Relaxed surfaces of MoB2O6 (P1)

Miller indices refer to the conventional cell with roughly a = 3.8 Å, b = 4.3 Å, c = 7.4 Å, alpha = 106.8°, beta = 72.9°, gamma = 90.8°. A slab's termination, or an adsorbate's site, needn't be the most stable one. Unless it was free, the lattice is the bulk crystal's, which may come from another functional.

A (100) slab (6 B, 3 Mo and 18 O atoms), relaxed in r2SCAN with the first 9 atoms held:
27
Lattice="4.2879 0 0 -2.1395 7.1086 0 0 0 24.3082" pbc="T T F"
O 2.211 0.521 10.931
B 2.726 1.741 11.256
O -0.205 1.87 11.337
O 1.939 2.839 11.475
B 0.584 2.953 11.6
O 2.27 5.928 11.627
Mo -0.326 5.962 11.731
O 0.077 4.144 12.03
O -0.032 6.487 13.377
O 0.115 6.822 7.046
O 0.112 3.528 7.125
B 2.749 0.983 7.177
O -0.184 1.143 7.19
O 1.96 2.096 7.227
B 0.605 2.255 7.201
O 2.262 5.19 7.743
Mo -0.325 5.195 7.86
O 0.005 5.252 9.522
O 2.299 1.702 14.731
B 2.789 2.95 14.981
O -0.141 3.116 14.99
O 2.002 4.054 15.158
B 0.647 4.192 15.308
O 0.158 0.046 15.478
Mo 1.867 0.102 15.694
O 0.161 5.366 15.775
O 2.064 0.603 17.274

A (001) slab (8 B, 4 Mo and 24 O atoms), relaxed in r2SCAN with the first 16 atoms held:
36
Lattice="5.7049 0 0 0.6647 5.7421 0 0 0 28.1319" pbc="T T F"
B 4.913 1.98 12.01
B 2.393 4.851 12.01
O 5.999 2.802 12.108
O 3.479 5.673 12.108
O 4.691 1.052 12.99
O 2.171 3.923 12.99
B 3.787 0.03 13.061
B 1.267 2.901 13.061
O 1.406 1.99 14.066
O 4.591 4.861 14.066
O 2.66 0.437 15.892
O 5.659 0.472 15.888
Mo 1.284 1.523 15.889
O 3.139 3.343 15.888
O 5.845 3.308 15.892
Mo 4.469 4.394 15.889
O 1.939 5.21 7.714
O 3.306 3.017 8.332
O 4.49 0.38 8.909
O 6.002 3.478 8.863
Mo 0.98 5.001 9.073
Mo 3.342 1.733 9.408
O 1.715 1.249 9.594
O 1.637 4.875 10.878
O 3.997 2.305 11.053
O 1.351 1.998 17.707
O 4.622 4.831 17.719
B 5.378 4.577 18.825
B 1.849 2.101 18.983
O 0.806 5.298 19.11
O 2.922 2.9 19.22
B 4.167 2.589 19.624
B 5.77 0.773 19.681
O 5.119 3.563 19.685
O 4.514 1.295 19.898
O 1.217 1.452 19.987

A (10-1) slab (16 B, 8 Mo and 48 O atoms), relaxed in r2SCAN with the first 22 atoms held:
72
Lattice="8.5758 0 0 2.0978 9.0301 0 0 0 26.0453" pbc="T T F"
O 2.27 8.443 11.479
O 6.558 8.443 11.479
Mo 3.961 8.517 11.561
Mo 8.249 8.517 11.561
O 1.939 5.555 12.585
O 6.227 5.555 12.585
O 4.365 6.973 12.567
O 8.653 6.973 12.567
B 4.871 5.711 12.654
B 9.159 5.711 12.654
B 2.726 4.463 12.827
B 7.014 4.463 12.827
O 2.158 0.631 12.855
O 6.446 0.631 12.855
O 4.083 4.613 12.85
O 8.371 4.613 12.85
O 2.211 3.215 13.023
O 6.499 3.215 13.023
O 4.41 1.938 14.346
O 8.698 1.938 14.346
Mo 1.813 2.012 14.427
Mo 6.101 2.012 14.427
O 3.846 6.436 7.213
O 9.306 6.307 7.304
O 6.558 6.103 8.16
Mo 4.733 5.991 8.564
Mo 8.361 5.978 8.649
O 4.39 4.223 8.973
O 8.727 4.323 9.324
B 4.926 3.073 9.544
O 6.285 3.013 9.614
O 2.006 2.997 9.772
B 9.236 3.104 9.755
O 4.147 2.051 9.934
O 4.322 7.01 9.895
O 8.689 7.142 9.878
B 2.787 1.878 9.965
B 7.055 1.916 9.971
O 2.288 0.634 10.086
O 6.538 0.688 10.118
O 8.412 2.089 10.068
O 6.52 0.429 15.348
O 6.16 8.042 15.267
O 2.213 0.442 15.365
O 1.887 7.976 15.429
B 4.814 8.199 15.535
B 9.139 8.179 15.466
O 8.303 7.106 15.632
O 2.089 3.146 15.68
O 6.394 3.112 15.713
B 6.945 7.003 15.678
O 4.062 7.181 15.96
O 6.418 5.819 16.083
B 2.698 7.258 16.42
O 2.207 5.862 16.604
O 8.442 4.219 17.196
O 4.623 4.287 17.518
Mo 6.3 4.558 17.469
Mo 1.524 4.569 17.687
O 2.594 8.003 17.68
B 0.908 0.196 18.025
O 8.574 1.251 18.184
O 2.221 0.514 18.276
B 7.275 1.333 18.346
O 6.469 2.529 18.348
O 2.203 2.921 18.344
B 2.819 1.735 18.44
O 6.263 0.418 18.617
B 5.436 1.537 18.596
O 4.161 1.712 18.767
O 6.612 5.411 18.876
O 1.349 5.383 19.132
